Relaxed surfaces of Re2CB (P-3m1)

Miller indices refer to the conventional cell with roughly a = 2.9 Å, c = 11.4 Å. A slab's termination, or an adsorbate's site, needn't be the most stable one. Unless it was free, the lattice is the bulk crystal's, which may come from another functional.

A (10-10) slab with B2Re4 beyond the crystal's formula (20 B, 18 C and 40 Re atoms), relaxed in r2SCAN:
78
Lattice="5.7449 0 0 0 11.4115 0 0 0 25.2997" pbc="T T F"
B 4.308 6.024 7.306
B 1.436 6.108 7.292
Re 1.437 0.995 7.422
Re 4.307 1.021 7.401
Re 1.436 3.869 7.396
Re 4.308 3.882 7.408
C 4.309 8.991 7.445
C 2.874 2.431 7.981
C 5.742 2.432 7.977
B 0.018 5.39 7.971
B 2.854 5.39 7.974
Re 2.893 7.575 8.101
Re 5.723 7.577 8.102
Re 5.731 10.353 8.149
Re 2.887 10.354 8.15
Re 2.885 1.069 9.742
Re 5.732 1.068 9.74
Re 0.001 3.853 9.734
Re 2.871 3.853 9.733
B 2.874 6.058 9.716
B 5.742 6.057 9.716
C 0.016 8.955 9.753
C 2.856 8.956 9.753
C 1.435 2.443 10.578
C 4.309 2.459 10.581
B 1.436 5.34 10.565
B 4.309 5.345 10.565
Re 1.436 7.55 10.554
Re 4.309 7.554 10.568
Re 1.435 10.352 10.575
Re 4.31 10.355 10.585
Re 1.435 1.053 12.244
Re 4.309 1.057 12.249
Re 1.435 3.854 12.248
Re 4.309 3.856 12.248
B 1.436 6.069 12.225
B 4.309 6.071 12.231
C 1.435 8.959 12.235
C 4.31 8.956 12.232
C 0.001 2.453 13.064
C 2.871 2.455 13.068
B 0.001 5.343 13.075
B 2.872 5.341 13.069
Re 0.001 7.558 13.052
Re 2.872 7.556 13.052
Re 0.001 10.358 13.056
Re 2.872 10.354 13.051
Re 0.001 1.06 14.724
Re 2.871 1.057 14.714
Re 0 3.862 14.746
Re 2.872 3.858 14.732
B 0.001 6.071 14.735
B 2.872 6.067 14.734
C 0.001 8.969 14.722
C 2.872 8.952 14.718
C 1.42 2.456 15.547
C 4.325 2.456 15.547
B 1.439 5.355 15.584
B 4.307 5.354 15.583
Re 1.436 7.558 15.566
Re 4.31 7.559 15.566
Re 1.45 10.344 15.559
Re 4.296 10.343 15.558
Re 4.294 1.057 17.149
Re 1.45 1.059 17.15
Re 1.458 3.835 17.197
Re 4.288 3.836 17.198
B 1.419 6.022 17.329
B 4.328 6.022 17.326
C 1.439 8.98 17.323
C 4.307 8.98 17.318
C 2.873 2.42 17.855
Re 0 7.542 17.903
Re 2.874 7.529 17.892
Re 2.874 10.39 17.899
Re 5.744 10.417 17.878
B 0 5.303 18.008
B 2.874 5.388 17.994

A (10-10) slab (10 B, 10 C and 20 Re atoms), relaxed in r2SCAN:
40
Lattice="2.8725 0 0 0 11.4115 0 0 0 25.2997" pbc="T T F"
B 1.436 6.015 7.261
Re 1.436 1.031 7.406
Re 1.436 3.881 7.392
C 1.436 8.993 7.461
C 0 2.44 7.976
B 0 5.382 7.996
Re 0 7.583 8.058
Re 0 10.321 8.124
Re 0 1.067 9.735
Re 0 3.858 9.736
B 0 6.065 9.712
C 0 8.963 9.792
C 1.436 2.449 10.577
B 1.436 5.341 10.566
Re 1.436 7.552 10.563
Re 1.436 10.357 10.591
Re 1.436 1.055 12.242
Re 1.436 3.856 12.248
B 1.436 6.07 12.225
C 1.436 8.959 12.242
C 0 2.453 13.058
B 0 5.341 13.074
Re 0 7.556 13.051
Re 0 10.357 13.058
Re 0 1.055 14.709
Re 0 3.859 14.737
B 0 6.07 14.734
C 0 8.963 14.723
C 1.436 2.449 15.508
B 1.436 5.347 15.587
Re 1.436 7.554 15.564
Re 1.436 10.345 15.564
Re 1.436 1.091 17.176
Re 1.436 3.828 17.241
B 1.436 6.029 17.304
C 1.436 8.972 17.324
C 0 2.418 17.839
Re 0 7.53 17.908
Re 0 10.381 17.894
B 0 5.397 18.039

A (10-10) slab with B4Re8 beyond the crystal's formula (20 B, 16 C and 40 Re atoms), relaxed in r2SCAN:
76
Lattice="5.7449 0 0 0 11.4115 0 0 0 25.2997" pbc="T T F"
B 4.284 6.003 7.32
B 1.439 6.086 7.324
Re 1.429 3.857 7.418
Re 4.302 3.876 7.427
Re 1.442 0.979 7.461
Re 4.283 0.989 7.458
C 4.262 8.976 7.571
C 2.869 2.427 8.009
C 5.738 2.409 7.984
B 0.009 5.381 7.971
B 2.843 5.365 8.035
Re 2.91 7.552 8.079
Re 5.713 7.565 8.151
Re 2.909 10.311 8.246
Re 5.744 10.353 8.188
Re 2.871 3.838 9.75
B 2.874 6.07 9.731
B 5.741 6.052 9.742
Re 5.738 1.05 9.768
Re 2.873 1.085 9.775
Re 5.741 3.845 9.758
C 0.026 8.952 9.789
Re 1.435 7.532 10.55
C 1.43 2.454 10.607
C 4.312 2.46 10.607
B 1.445 5.337 10.567
B 4.296 5.339 10.57
Re 4.31 7.535 10.562
Re 1.454 10.365 10.572
Re 4.293 10.377 10.583
B 1.434 6.059 12.22
B 4.312 6.069 12.225
C 1.454 8.955 12.183
C 4.297 8.964 12.184
Re 1.43 1.064 12.253
Re 4.311 1.064 12.264
Re 1.433 3.853 12.258
Re 4.309 3.859 12.269
Re 0.003 7.558 13.041
Re 2.872 7.553 13.03
Re 0.007 10.348 13.047
Re 2.87 10.348 13.035
C 2.884 2.447 13.116
C 5.728 2.457 13.117
B 2.869 5.343 13.075
B 0.003 5.353 13.079
Re 2.888 1.035 14.717
Re 5.727 1.047 14.727
Re 0.002 3.879 14.75
Re 2.871 3.877 14.738
B 2.885 6.073 14.73
B 5.737 6.074 14.733
C 0.006 8.958 14.693
C 2.869 8.951 14.693
C 1.41 2.459 15.51
Re 1.44 7.566 15.541
Re 4.308 10.326 15.525
Re 1.443 10.362 15.531
B 4.307 5.342 15.569
B 1.44 5.359 15.557
Re 4.311 7.573 15.55
Re 1.437 1.058 17.112
Re 4.272 1.1 17.054
Re 1.468 3.846 17.149
Re 4.271 3.86 17.221
B 1.428 6.03 17.329
B 4.338 6.047 17.265
C 1.443 9.002 17.316
C 4.313 8.984 17.29
C 2.919 2.435 17.729
Re 2.898 10.423 17.842
Re 5.739 10.432 17.839
Re 2.879 7.535 17.873
Re 0.007 7.555 17.882
B 5.742 5.325 17.976
B 2.897 5.409 17.98

A (10-10) slab with B4Re4 beyond the crystal's formula (22 B, 18 C and 40 Re atoms), relaxed in r2SCAN:
80
Lattice="5.7449 0 0 0 11.4115 0 0 0 28.6165" pbc="T T F"
B 1.442 5.455 8.163
B 0.008 6.073 8.892
B 2.876 6.144 8.873
Re 0.05 3.884 9.011
Re 2.829 3.886 8.996
Re 0.011 1.043 9.09
Re 2.871 0.995 9.102
C 5.739 8.977 9.076
C 4.313 2.457 9.597
B 4.301 5.387 9.607
C 1.444 2.431 9.677
Re 1.426 7.542 9.729
Re 4.333 7.593 9.74
Re 1.423 10.344 9.787
Re 4.33 10.341 9.796
B 1.469 5.345 9.903
Re 1.425 1.072 11.405
Re 4.322 1.071 11.393
Re 1.436 3.845 11.417
Re 4.31 3.862 11.364
B 1.435 6.087 11.442
B 4.311 6.071 11.355
C 1.45 8.961 11.402
C 4.292 8.965 11.41
C 2.882 2.443 12.237
C 5.734 2.459 12.242
B 2.89 5.337 12.236
B 5.728 5.341 12.232
Re 2.877 7.555 12.219
Re 5.735 7.558 12.225
Re 2.875 10.351 12.224
Re 5.743 10.354 12.237
Re 2.874 1.053 13.905
Re 5.744 1.055 13.911
Re 2.874 3.853 13.905
Re 5.743 3.854 13.901
B 2.875 6.071 13.891
B 5.742 6.074 13.889
C 0 8.962 13.889
C 2.871 8.964 13.893
C 1.438 2.447 14.724
C 4.308 2.449 14.727
B 1.433 5.34 14.725
B 4.312 5.338 14.727
Re 1.434 7.559 14.711
Re 4.311 7.557 14.715
Re 1.435 10.359 14.711
Re 4.31 10.357 14.705
Re 1.434 1.06 16.392
Re 4.311 1.058 16.379
Re 1.432 3.856 16.398
Re 4.318 3.854 16.391
B 1.419 6.074 16.38
B 4.325 6.071 16.384
C 1.427 8.969 16.38
C 4.319 8.953 16.375
C 0.017 2.446 17.206
C 2.858 2.451 17.215
B 2.874 5.324 17.174
Re 2.872 7.567 17.2
Re 2.884 10.34 17.212
Re 5.732 10.34 17.224
B 5.743 5.34 17.261
Re 5.743 7.55 17.253
B 2.839 6.066 18.713
Re 2.886 1.068 18.83
Re 5.724 1.07 18.821
Re 5.721 3.819 18.876
Re 2.882 3.869 18.887
C 2.864 8.981 18.939
B 0.008 6.024 19.009
C 5.741 8.955 19.019
C 4.315 2.435 19.54
Re 1.438 10.417 19.515
Re 4.298 10.369 19.527
Re 1.479 7.525 19.621
Re 4.259 7.527 19.605
B 1.432 5.267 19.744
B 4.301 5.338 19.725
B 2.866 5.956 20.453

A (10-10) slab with C2Re4 beyond the crystal's formula (18 B, 20 C and 40 Re atoms), relaxed in r2SCAN:
78
Lattice="5.7449 0 0 0 11.4115 0 0 0 25.2997" pbc="T T F"
Re 1.436 3.823 7.318
B 4.309 5.997 7.283
Re 1.436 1.048 7.445
Re 4.308 1.038 7.43
Re 4.309 3.897 7.376
C 1.436 8.881 7.453
C 4.308 8.983 7.505
C 2.883 2.48 8
C 5.734 2.48 8
B 0.033 5.368 8.027
B 2.839 5.368 8.027
Re 2.884 7.613 8.086
Re 5.732 7.613 8.087
Re 0.018 10.35 8.109
Re 2.854 10.351 8.11
Re 2.879 1.067 9.744
Re 5.738 1.066 9.743
Re 0.002 3.856 9.732
Re 2.871 3.857 9.733
B 0.013 6.063 9.696
B 2.859 6.064 9.696
C 2.877 8.953 9.781
C 5.74 8.955 9.782
C 1.436 2.442 10.578
C 4.309 2.463 10.582
B 1.436 5.339 10.57
B 4.309 5.344 10.554
Re 4.309 7.548 10.571
Re 1.436 7.552 10.56
Re 1.436 10.356 10.586
Re 4.309 10.353 10.585
Re 1.437 1.055 12.246
Re 4.308 1.056 12.248
Re 1.435 3.856 12.244
Re 4.31 3.856 12.237
B 1.437 6.069 12.227
B 4.308 6.069 12.225
C 1.437 8.959 12.241
C 4.309 8.961 12.242
C 0 2.452 13.058
C 2.873 2.451 13.058
B 0 5.342 13.073
B 2.873 5.343 13.075
Re 0.001 7.556 13.055
Re 2.871 7.555 13.062
Re 0 10.356 13.053
Re 2.873 10.355 13.052
Re 0 1.055 14.714
Re 2.873 1.059 14.714
Re 0.001 3.86 14.739
Re 2.872 3.864 14.729
B 0 6.072 14.73
B 2.872 6.068 14.745
C 2.872 8.948 14.717
C 0 8.97 14.722
C 1.442 2.456 15.518
C 4.304 2.458 15.518
B 1.423 5.349 15.603
B 4.322 5.348 15.604
Re 1.434 7.555 15.567
Re 4.31 7.555 15.567
Re 1.443 10.345 15.556
Re 4.302 10.345 15.556
Re 1.419 1.061 17.19
Re 4.327 1.06 17.19
Re 1.449 3.799 17.213
Re 4.297 3.798 17.214
B 1.403 6.043 17.273
B 4.342 6.043 17.273
C 1.447 8.931 17.3
C 4.298 8.931 17.3
C 2.873 2.429 17.794
C 0.001 2.531 17.847
Re 2.872 7.515 17.923
Re 0 10.363 17.855
Re 2.873 10.373 17.87
B 2.873 5.414 18.017
Re 0 7.588 17.981

A (10-10) slab with Re4 beyond the crystal's formula (18 B, 18 C and 40 Re atoms), relaxed in r2SCAN:
76
Lattice="5.7449 0 0 0 11.4115 0 0 0 25.2997" pbc="T T F"
Re 4.308 3.822 7.322
B 1.436 6.087 7.332
Re 1.436 0.987 7.448
Re 4.308 1.06 7.45
Re 1.436 3.906 7.378
C 4.308 8.894 7.415
C 0.016 2.48 8.005
C 2.856 2.48 8.007
B 2.892 5.369 8.038
B 5.725 5.369 8.037
Re 2.908 7.601 8.133
Re 5.707 7.602 8.132
Re 2.92 10.368 8.128
Re 5.697 10.367 8.127
Re 2.876 1.074 9.749
Re 5.741 1.074 9.749
Re 2.876 3.857 9.732
Re 5.741 3.857 9.733
B 2.893 6.055 9.705
B 5.724 6.054 9.704
C 0.028 8.947 9.742
C 2.844 8.948 9.742
C 1.436 2.45 10.584
C 4.309 2.453 10.585
B 1.436 5.34 10.558
B 4.309 5.342 10.574
Re 1.436 7.548 10.565
Re 4.309 7.554 10.563
Re 1.435 10.348 10.566
Re 4.309 10.356 10.578
Re 1.436 3.854 12.239
Re 4.309 3.856 12.245
B 1.435 6.066 12.225
B 4.31 6.07 12.232
C 1.436 8.961 12.235
C 4.31 8.958 12.227
Re 1.435 1.054 12.252
Re 4.309 1.057 12.255
Re 0.001 10.357 13.047
Re 2.872 10.355 13.045
C 0.001 2.45 13.065
C 2.871 2.454 13.073
B 0.001 5.345 13.075
B 2.871 5.341 13.067
Re 0.001 7.557 13.061
Re 2.872 7.556 13.054
Re 0.001 1.063 14.734
Re 2.872 1.055 14.721
Re 0 3.863 14.735
Re 2.872 3.857 14.737
B 0 6.072 14.742
B 2.872 6.069 14.725
C 0.001 8.961 14.715
C 2.872 8.959 14.715
C 1.408 2.465 15.558
C 4.337 2.463 15.558
B 1.457 5.357 15.596
B 4.289 5.357 15.595
Re 1.44 7.554 15.567
Re 4.305 7.555 15.567
Re 1.44 10.338 15.551
Re 4.306 10.338 15.55
Re 1.484 1.044 17.173
Re 4.261 1.044 17.172
Re 1.474 3.81 17.167
Re 4.273 3.811 17.167
B 1.456 6.043 17.262
B 4.29 6.042 17.262
C 1.42 8.931 17.294
C 4.326 8.932 17.293
C 2.873 2.518 17.884
Re 0 7.506 17.922
Re 0 10.425 17.851
Re 2.873 10.351 17.85
B 0 5.325 17.967
Re 2.874 7.59 17.977

A (10-10) slab with C2Re4 beyond the crystal's formula (18 B, 20 C and 40 Re atoms), relaxed in r2SCAN:
78
Lattice="2.8725 0 0 0 22.8231 0 0 0 25.2997" pbc="T T F"
B 1.436 6.024 7.242
Re 1.436 1.018 7.41
Re 1.436 3.89 7.369
C 1.436 9.007 7.441
Re 1.436 15.3 7.354
Re 1.436 12.501 7.461
C 1.436 20.278 7.509
C 0 2.448 7.947
B 0 5.39 7.972
Re 0 7.596 8.038
C 0 13.925 8.027
Re 0 10.345 8.099
B 0 16.747 8.126
Re 0 19.023 8.111
Re 0 21.763 8.109
Re 0 1.052 9.729
Re 0 3.851 9.714
B 0 6.069 9.689
B 0 17.477 9.727
C 0 8.984 9.769
Re 0 12.509 9.754
Re 0 15.284 9.766
C 0 20.335 9.788
B 1.436 5.342 10.539
Re 1.436 7.558 10.535
C 1.436 2.447 10.561
Re 1.436 10.365 10.577
C 1.436 13.865 10.605
B 1.436 16.752 10.6
Re 1.436 18.956 10.594
Re 1.436 21.758 10.582
Re 1.436 1.054 12.239
Re 1.436 3.856 12.222
B 1.436 6.071 12.197
C 1.436 8.963 12.219
Re 1.436 12.466 12.256
Re 1.436 15.266 12.271
B 1.436 17.481 12.256
C 1.436 20.374 12.257
C 0 2.449 13.043
B 0 5.343 13.043
Re 0 7.557 13.029
Re 0 10.357 13.044
C 0 13.86 13.081
B 0 16.752 13.103
Re 0 18.967 13.077
Re 0 21.769 13.06
Re 0 1.065 14.717
Re 0 3.867 14.705
B 0 6.071 14.7
C 0 8.958 14.695
Re 0 12.458 14.723
C 0 20.376 14.739
Re 0 15.265 14.764
B 0 17.481 14.761
C 1.436 2.488 15.511
Re 1.436 7.539 15.534
Re 1.436 10.314 15.546
C 1.436 13.839 15.53
B 1.436 5.346 15.573
B 1.436 16.754 15.611
Re 1.436 18.972 15.586
Re 1.436 21.771 15.571
Re 1.436 1.06 17.19
Re 1.436 3.8 17.189
B 1.436 6.076 17.174
Re 1.436 12.478 17.201
C 1.436 8.898 17.273
Re 1.436 15.227 17.262
B 1.436 17.433 17.328
C 1.436 20.376 17.353
C 0 2.545 17.791
Re 0 10.322 17.839
Re 0 7.524 17.946
C 0 13.816 17.858
Re 0 18.933 17.93
Re 0 21.805 17.89
B 0 16.799 18.058

A (10-10) slab with B2Re4 beyond the crystal's formula (10 B, 8 C and 20 Re atoms), relaxed in r2SCAN:
38
Lattice="2.8725 0 0 0 11.4115 0 0 0 25.2997" pbc="T T F"
B 1.436 6.125 7.314
Re 1.436 0.986 7.408
Re 1.436 3.864 7.393
B 0 5.397 7.919
C 0 2.428 7.951
Re 0 7.568 8.134
Re 0 10.371 8.175
Re 0 1.055 9.728
Re 0 3.851 9.72
B 0 6.065 9.71
C 0 8.959 9.731
C 1.436 2.45 10.569
B 1.436 5.346 10.557
Re 1.436 7.557 10.578
Re 1.436 10.348 10.593
Re 1.436 1.059 12.241
Re 1.436 3.856 12.238
B 1.436 6.068 12.228
C 1.436 8.959 12.24
C 0 2.453 13.06
B 0 5.344 13.072
Re 0 7.555 13.062
Re 0 10.353 13.059
Re 0 1.063 14.707
Re 0 3.854 14.722
B 0 6.065 14.743
C 0 8.962 14.731
C 1.436 2.453 15.569
B 1.436 5.347 15.59
Re 1.436 7.561 15.58
Re 1.436 10.356 15.572
Re 1.436 1.041 17.125
Re 1.436 3.844 17.166
C 1.436 8.983 17.349
B 1.436 6.015 17.381
Re 0 7.548 17.906
Re 0 10.425 17.892
B 0 5.287 17.985

A (10-10) slab with Re4 beyond the crystal's formula (18 B, 18 C and 40 Re atoms), relaxed in r2SCAN:
76
Lattice="2.8725 0 0 0 22.8231 0 0 0 25.2997" pbc="T T F"
Re 1.436 3.866 7.346
B 1.436 17.552 7.3
Re 1.436 12.433 7.419
Re 1.436 15.292 7.386
Re 1.436 1.031 7.454
C 1.436 8.865 7.503
C 0 13.859 7.939
B 0 16.825 7.908
C 0 2.497 8.009
B 0 5.331 8.106
Re 0 7.606 8.105
Re 0 10.344 8.108
Re 0 18.992 8.115
Re 0 21.819 8.159
Re 0 1.076 9.748
B 0 6.056 9.712
Re 0 12.467 9.731
Re 0 15.275 9.709
B 0 17.491 9.696
C 0 20.391 9.708
Re 0 3.855 9.754
C 0 8.919 9.785
B 1.436 16.769 10.545
C 1.436 2.447 10.593
B 1.436 5.336 10.582
Re 1.436 7.539 10.588
Re 1.436 10.344 10.582
C 1.436 13.867 10.561
Re 1.436 18.98 10.558
Re 1.436 21.769 10.583
B 1.436 6.063 12.244
Re 1.436 12.466 12.239
Re 1.436 15.272 12.228
B 1.436 17.484 12.21
C 1.436 20.375 12.222
Re 1.436 1.058 12.256
Re 1.436 3.85 12.251
C 1.436 8.958 12.254
C 0 13.865 13.046
Re 0 18.973 13.048
Re 0 21.765 13.044
C 0 2.448 13.078
B 0 5.339 13.089
Re 0 7.551 13.071
Re 0 10.357 13.061
B 0 16.76 13.055
Re 0 1.054 14.717
Re 0 3.843 14.742
C 0 8.956 14.738
Re 0 12.479 14.718
Re 0 15.284 14.712
B 0 17.487 14.718
C 0 20.376 14.707
B 0 6.054 14.755
C 1.436 13.904 15.515
Re 1.436 18.968 15.545
C 1.436 2.432 15.592
B 1.436 5.332 15.604
Re 1.436 7.548 15.591
Re 1.436 10.356 15.569
B 1.436 16.767 15.587
Re 1.436 21.747 15.552
Re 1.436 1.004 17.14
Re 1.436 3.831 17.185
Re 1.436 12.479 17.192
Re 1.436 15.217 17.194
B 1.436 17.493 17.193
C 1.436 20.326 17.291
B 1.436 5.998 17.392
C 1.436 8.964 17.361
C 0 13.958 17.797
Re 0 21.792 17.845
Re 0 7.532 17.913
Re 0 10.39 17.881
B 0 5.271 18
Re 0 18.957 17.954
